Relaxed structures: F-43m ZnS(110) on Cmc21 Zn2PN3(100)

4 cells of ZnS(110) on 3 of Zn2PN3(100), with [001] along [010]; the film is strained by +1.2% and −2.8% in the plane and +0.2% along its normal. The learned potential PET-MAD placed the film on the substrate, for up to three pairs of terminations. DFT then relaxed up to 6 Å on each side of the interface, with the rest of the substrate held and the rest of the film rigid, and the same atoms of each slab alone.

The interface (72 N, 24 P, 40 S and 88 Zn atoms), relaxed in r2SCAN+rVV10:
224
Lattice="0 5.4378 0 -14.7597 0 0 0 0 50.4" pbc="T T F"
N -12.772 1.644 7.216
N -7.852 1.644 7.216
N -2.932 1.644 7.216
N -10.313 3.795 7.217
N -5.393 3.795 7.217
N -0.473 3.795 7.217
Zn -14.667 1.952 7.302
Zn -9.748 1.952 7.302
Zn -4.828 1.952 7.302
Zn -12.206 3.486 7.305
Zn -7.286 3.486 7.305
Zn -2.366 3.486 7.305
N -10.65 0.652 8.585
N -5.73 0.652 8.585
N -0.811 0.652 8.585
P -12.366 0.882 8.567
P -7.446 0.882 8.567
P -2.526 0.882 8.567
P -9.906 4.558 8.567
P -4.986 4.558 8.567
P -0.066 4.558 8.567
N -13.11 4.788 8.587
N -8.19 4.788 8.587
N -3.27 4.788 8.587
N -12.762 1.648 9.945
N -7.843 1.648 9.945
N -2.923 1.648 9.945
N -10.303 3.79 9.944
N -5.383 3.79 9.944
N -0.463 3.79 9.944
Zn -14.755 1.855 10.168
Zn -9.835 1.855 10.168
Zn -4.915 1.855 10.168
Zn -12.294 3.583 10.168
Zn -7.375 3.583 10.168
Zn -2.455 3.583 10.168
Zn -12.303 0.866 11.717
Zn -7.383 0.866 11.717
Zn -2.463 0.866 11.717
Zn -9.845 4.571 11.717
Zn -4.925 4.571 11.717
Zn -0.005 4.571 11.717
N -10.309 1.066 11.921
N -5.39 1.066 11.921
N -0.47 1.066 11.921
N -12.77 4.371 11.921
N -7.85 4.371 11.921
N -2.93 4.371 11.921
P -9.902 1.851 13.265
P -4.982 1.851 13.265
P -0.062 1.851 13.265
N -13.121 2.075 13.265
N -8.201 2.075 13.265
N -3.281 2.075 13.265
N -10.661 3.363 13.265
N -5.741 3.363 13.265
N -0.821 3.363 13.265
P -12.362 3.587 13.265
P -7.442 3.587 13.265
P -2.522 3.587 13.265
N -10.309 1.066 14.609
N -5.39 1.066 14.609
N -0.47 1.066 14.609
N -12.77 4.371 14.609
N -7.85 4.371 14.609
N -2.93 4.371 14.609
Zn -12.3 0.866 14.799
Zn -7.38 0.866 14.799
Zn -2.46 0.866 14.799
Zn -9.84 4.572 14.799
Zn -4.92 4.572 14.799
Zn -0.001 4.572 14.799
Zn -9.84 1.853 16.386
Zn -4.92 1.853 16.386
Zn -0.001 1.853 16.386
Zn -12.3 3.584 16.386
Zn -7.38 3.584 16.386
Zn -2.46 3.584 16.386
N -12.77 1.653 16.576
N -7.85 1.653 16.576
N -2.93 1.653 16.576
N -10.309 3.785 16.576
N -5.39 3.785 16.576
N -0.47 3.785 16.576
N -10.661 0.644 17.92
N -5.741 0.644 17.92
N -0.821 0.644 17.92
P -12.362 0.868 17.92
P -7.442 0.868 17.92
P -2.522 0.868 17.92
P -9.902 4.57 17.92
P -4.982 4.57 17.92
P -0.062 4.57 17.92
N -13.121 4.794 17.92
N -8.201 4.794 17.92
N -3.281 4.794 17.92
N -12.787 1.651 19.265
N -7.858 1.666 19.252
N -2.936 1.651 19.272
N -10.311 3.781 19.262
N -5.383 3.777 19.263
N -0.469 3.787 19.275
Zn -12.296 3.572 19.426
Zn -7.379 3.582 19.396
Zn -2.452 3.579 19.424
Zn -4.929 1.848 19.491
Zn -0.008 1.85 19.5
Zn -9.85 1.855 19.475
Zn -7.388 0.894 21.004
Zn -2.469 0.866 21.03
Zn -9.87 4.584 21.041
Zn -4.919 4.581 21.024
Zn -12.33 0.889 21.052
N -7.861 4.408 21.098
Zn -14.74 4.575 21.061
N -12.742 4.373 21.158
N -2.927 4.358 21.182
N -10.345 1.084 21.256
N -5.393 1.063 21.298
N -0.488 1.067 21.322
N -8.238 2.184 22.507
N -5.752 3.403 22.528
P -7.455 3.704 22.489
P -9.924 1.859 22.611
N -13.139 2.16 22.616
N -0.854 3.381 22.626
P -2.551 3.62 22.559
P -12.393 3.702 22.596
P -5.044 1.886 22.653
P -0.052 1.88 22.66
N -3.311 2.094 22.654
N -10.678 3.379 22.659
N -3.056 4.477 23.828
N -12.841 4.606 23.801
N -7.771 4.564 23.761
Zn -2.352 0.821 23.91
Zn -7.497 0.989 23.874
Zn -12.219 0.962 24.043
N -10.228 0.98 23.951
N -5.508 1.157 24.034
N -0.423 1.088 24.057
Zn -9.692 4.466 24.118
Zn -5.138 4.648 24.093
Zn -14.719 4.543 24.198
Zn -2.87 3.481 25.54
Zn -14.307 1.6 25.9
Zn -10.226 1.531 25.983
Zn -6.256 1.759 25.976
S -12.203 2.652 25.957
S -8.439 2.872 25.97
S -0.787 3.5 26.109
S -4.966 3.559 26.143
S -2.901 0.59 27.727
Zn -12.228 4.212 27.723
S -10.312 0.111 27.785
S -13.957 0.365 27.848
S -6.661 0.451 27.841
Zn -8.381 4.28 27.809
Zn -1.141 4.637 28.123
Zn -4.708 4.711 28.134
Zn -10.318 1.59 29.648
Zn -13.951 1.71 29.741
Zn -2.922 1.719 29.731
S -12.115 3.064 29.746
Zn -6.644 1.746 29.772
S -8.501 3.063 29.77
S -4.773 3.114 29.778
S -1.065 3.085 29.794
S -13.994 0.379 31.65
S -10.304 0.379 31.65
S -6.614 0.379 31.65
S -2.924 0.379 31.65
Zn -12.149 4.428 31.65
Zn -8.46 4.428 31.65
Zn -4.769 4.428 31.65
Zn -1.08 4.428 31.65
Zn -13.994 1.709 33.554
Zn -10.304 1.709 33.554
Zn -6.615 1.709 33.554
Zn -2.925 1.709 33.554
S -12.149 3.098 33.554
S -8.459 3.098 33.554
S -4.769 3.098 33.554
S -1.08 3.098 33.554
S -13.994 0.379 35.457
S -10.304 0.379 35.457
S -6.614 0.379 35.457
S -2.924 0.379 35.457
Zn -12.149 4.428 35.457
Zn -8.46 4.428 35.457
Zn -4.769 4.428 35.457
Zn -1.08 4.428 35.457
Zn -13.994 1.709 37.36
Zn -10.304 1.709 37.36
Zn -6.615 1.709 37.36
Zn -2.925 1.709 37.36
S -12.149 3.098 37.36
S -8.459 3.098 37.36
S -4.769 3.098 37.36
S -1.08 3.098 37.36
Zn -12.149 4.44 39.231
Zn -8.459 4.44 39.231
Zn -4.769 4.44 39.231
Zn -1.079 4.44 39.231
S -13.993 0.4 39.285
S -10.303 0.4 39.285
S -6.613 0.4 39.285
S -2.924 0.4 39.285
S -12.149 3.096 41.136
S -8.459 3.096 41.136
S -4.769 3.096 41.136
S -1.079 3.096 41.136
Zn -13.993 1.7 41.253
Zn -10.304 1.7 41.253
Zn -6.614 1.7 41.253
Zn -2.924 1.7 41.253
Zn -12.153 4.81 42.61
Zn -8.463 4.81 42.61
Zn -4.773 4.81 42.61
Zn -1.083 4.81 42.61
S -13.997 0.474 43.2
S -10.307 0.474 43.2
S -6.617 0.474 43.2
S -2.927 0.474 43.2

The strained slab of F-43m ZnS(110) alone (40 S and 40 Zn atoms), relaxed in r2SCAN+rVV10:
80
Lattice="0 5.4378 0 -14.7597 0 0 0 0 30.72" pbc="T T F"
S -12.161 3.206 6.654
S -8.472 3.207 6.655
S -4.782 3.206 6.654
S -1.092 3.206 6.655
Zn -14.006 2.095 7.243
Zn -10.317 2.095 7.243
Zn -6.627 2.095 7.243
Zn -2.937 2.095 7.243
Zn -12.161 4.428 8.608
Zn -8.471 4.428 8.609
Zn -4.781 4.428 8.608
Zn -1.091 4.428 8.608
S -14.006 0.387 8.726
S -10.316 0.387 8.726
S -6.625 0.387 8.726
S -2.936 0.387 8.726
Zn -14.005 1.73 10.632
Zn -10.315 1.73 10.632
Zn -6.625 1.73 10.632
Zn -2.935 1.73 10.632
S -12.16 3.128 10.582
S -8.47 3.128 10.582
S -4.78 3.128 10.582
S -1.09 3.128 10.582
S -14.005 0.384 12.507
S -10.315 0.384 12.507
S -6.625 0.384 12.507
S -2.935 0.384 12.507
Zn -12.16 4.433 12.507
Zn -8.47 4.433 12.507
Zn -4.78 4.433 12.507
Zn -1.09 4.433 12.507
Zn -14.005 1.714 14.41
Zn -10.315 1.714 14.41
Zn -6.625 1.714 14.41
Zn -2.935 1.714 14.41
S -12.16 3.103 14.41
S -8.47 3.103 14.41
S -4.78 3.103 14.41
S -1.09 3.103 14.41
S -14.005 0.384 16.313
S -10.315 0.384 16.313
S -6.625 0.384 16.313
S -2.935 0.384 16.313
Zn -12.16 4.433 16.313
Zn -8.47 4.433 16.313
Zn -4.78 4.433 16.313
Zn -1.09 4.433 16.313
Zn -14.005 1.714 18.216
Zn -10.315 1.714 18.216
Zn -6.625 1.714 18.216
Zn -2.935 1.714 18.216
S -12.16 3.103 18.216
S -8.47 3.103 18.216
S -4.78 3.103 18.216
S -1.09 3.103 18.216
S -14.004 0.405 20.141
S -10.314 0.405 20.141
S -6.624 0.405 20.141
S -2.934 0.405 20.141
Zn -12.159 4.445 20.087
Zn -8.469 4.445 20.087
Zn -4.779 4.445 20.087
Zn -1.089 4.445 20.087
S -12.159 3.101 21.993
S -8.469 3.101 21.993
S -4.779 3.101 21.993
S -1.089 3.101 21.993
Zn -14.004 1.705 22.109
Zn -10.314 1.705 22.109
Zn -6.624 1.705 22.109
Zn -2.934 1.705 22.109
Zn -12.163 4.815 23.466
Zn -8.473 4.815 23.466
Zn -4.784 4.815 23.466
Zn -1.094 4.815 23.466
S -14.008 0.479 24.056
S -10.318 0.479 24.056
S -6.628 0.479 24.056
S -2.938 0.479 24.056
